Relaxed surfaces of K2Pd2Sn (R-3m)

Miller indices refer to the conventional cell with roughly a = 4.6 Å, c = 29.9 Å. A slab's termination, or an adsorbate's site, needn't be the most stable one. Unless it was free, the lattice is the bulk crystal's, which may come from another functional.

A (0001) slab (2 K, 2 Pd and 1 Sn atoms), relaxed in RPBE:
5
Lattice="4.5712 0 0 -2.2856 3.9587 0 0 0 21.3107" pbc="T T F"
K 0 0 7.796
Pd 0 2.639 10.124
Sn 2.286 1.32 10.655
Pd 0 0 11.187
K 0 2.639 13.515

A (0001) slab with H added as an adsorbate (1 H, 6 K, 6 Pd and 3 Sn atoms), relaxed in RPBE with the first 9 atoms held:
16
Lattice="0 7.9175 0 -6.8567 3.9587 0 0 0 21.3107" pbc="T T F"
K 0 0 6.546
K -2.286 3.959 6.546
K -4.571 7.917 6.546
Pd -4.571 2.639 8.874
Pd 0 2.639 8.874
Pd -2.286 6.598 8.874
Sn -2.286 1.32 9.405
Sn -4.571 5.278 9.405
Sn 0 5.278 9.405
Pd -2.286 3.959 9.928
Pd -4.571 7.917 9.928
Pd 0 0 10.304
H 0 0 12.037
K -4.522 2.611 12.318
K 0 2.696 12.318
K -2.335 6.569 12.318

A (0001) slab with H added as an adsorbate (1 H, 6 K, 6 Pd and 3 Sn atoms), relaxed in RPBE with the first 9 atoms held:
16
Lattice="0 7.9175 0 -6.8567 3.9587 0 0 0 21.3107" pbc="T T F"
K 0 0 6.546
K -2.286 3.959 6.546
K -4.571 7.917 6.546
Pd -4.571 2.639 8.874
Pd 0 2.639 8.874
Pd -2.286 6.598 8.874
Sn -2.286 1.32 9.405
Sn -4.571 5.278 9.405
Sn 0 5.278 9.405
Pd 0 0 9.776
Pd -2.286 3.959 10.046
Pd -4.571 7.917 10.046
K 0 2.361 12.389
K -4.812 2.778 12.389
K -2.045 6.736 12.389
H 0 7.916 13.658

A (0001) slab with S added as an adsorbate (6 K, 6 Pd, 1 S and 3 Sn atoms), relaxed in RPBE with the first 9 atoms held:
16
Lattice="0 7.9175 0 -6.8567 3.9587 0 0 0 21.3107" pbc="T T F"
K 0 0 6.546
K -2.286 3.959 6.546
K -4.571 7.917 6.546
Pd -4.571 2.639 8.874
Pd 0 2.639 8.874
Pd -2.286 6.598 8.874
Sn -2.286 1.32 9.405
Sn -4.571 5.278 9.405
Sn 0 5.278 9.405
Pd -2.286 3.959 9.875
Pd -4.571 7.917 9.875
Pd 0 0 10.377
K -4.323 2.496 12.373
K 0 2.925 12.373
K -2.533 6.455 12.373
S 0 0 12.856

A (0001) slab with S added as an adsorbate (6 K, 6 Pd, 1 S and 3 Sn atoms), relaxed in RPBE with the first 9 atoms held:
16
Lattice="0 7.9175 0 -6.8567 3.9587 0 0 0 21.3107" pbc="T T F"
K 0 0 6.546
K -2.286 3.959 6.546
K -4.571 7.917 6.546
Pd -4.571 2.639 8.874
Pd 0 2.639 8.874
Pd -2.286 6.598 8.874
Sn -2.286 1.32 9.405
Sn -4.571 5.278 9.405
Sn 0 5.278 9.405
Pd -6.845 3.952 9.877
Pd -2.286 3.972 9.877
Pd -4.582 7.911 9.877
S -2.286 1.32 12.258
K -4.825 2.786 12.314
K -2.286 6.304 12.314
K -6.602 6.745 12.314

A (0001) slab (6 K, 6 Pd and 3 Sn atoms), relaxed in RPBE with the first 9 atoms held:
15
Lattice="0 7.9175 0 -6.8567 3.9587 0 0 0 21.3107" pbc="T T F"
K 0 0 6.546
K -2.286 3.959 6.546
K -4.571 7.917 6.546
Pd -4.571 2.639 8.874
Pd 0 2.639 8.874
Pd -2.286 6.598 8.874
Sn -2.286 1.32 9.405
Sn -4.571 5.278 9.405
Sn 0 5.278 9.405
Pd 0 0 10.016
Pd -2.285 3.959 9.992
Pd -4.571 7.917 9.992
K -4.556 2.63 12.311
K 0 2.657 12.311
K -2.301 6.589 12.311
